Relaxed surfaces of ZrMo3I2Te6 (P63/mmc)

Miller indices refer to the conventional cell with roughly a = 7.2 Å, c = 14.2 Å. A slab's termination, or an adsorbate's site, needn't be the most stable one. Unless it was free, the lattice is the bulk crystal's, which may come from another functional.

A (0001) slab (4 I, 6 Mo, 12 Te and 2 Zr atoms), relaxed in r2SCAN+rVV10:
24
Lattice="7.2689 0 0 -3.6344 6.2951 0 0 0 25.7909" pbc="T T F"
Te 1.753 1.012 7.494
Te 5.516 1.012 7.494
Te 3.634 4.271 7.494
I 0 4.197 7.613
Mo 0 2.031 9.339
Zr 3.634 2.098 9.331
Mo -1.876 5.28 9.339
Mo 1.876 5.28 9.339
I 0 4.197 11.079
Te 1.759 1.015 11.178
Te 5.51 1.015 11.178
Te 3.634 4.264 11.178
Te 0 2.031 14.613
Te -1.876 5.28 14.613
Te 1.876 5.28 14.613
I 3.634 2.098 14.712
Mo 1.759 1.015 16.452
Mo 5.51 1.015 16.452
Zr 0 4.197 16.46
Mo 3.634 4.264 16.452
I 3.634 2.098 18.178
Te 0 2.024 18.297
Te -1.881 5.283 18.297
Te 1.881 5.283 18.297
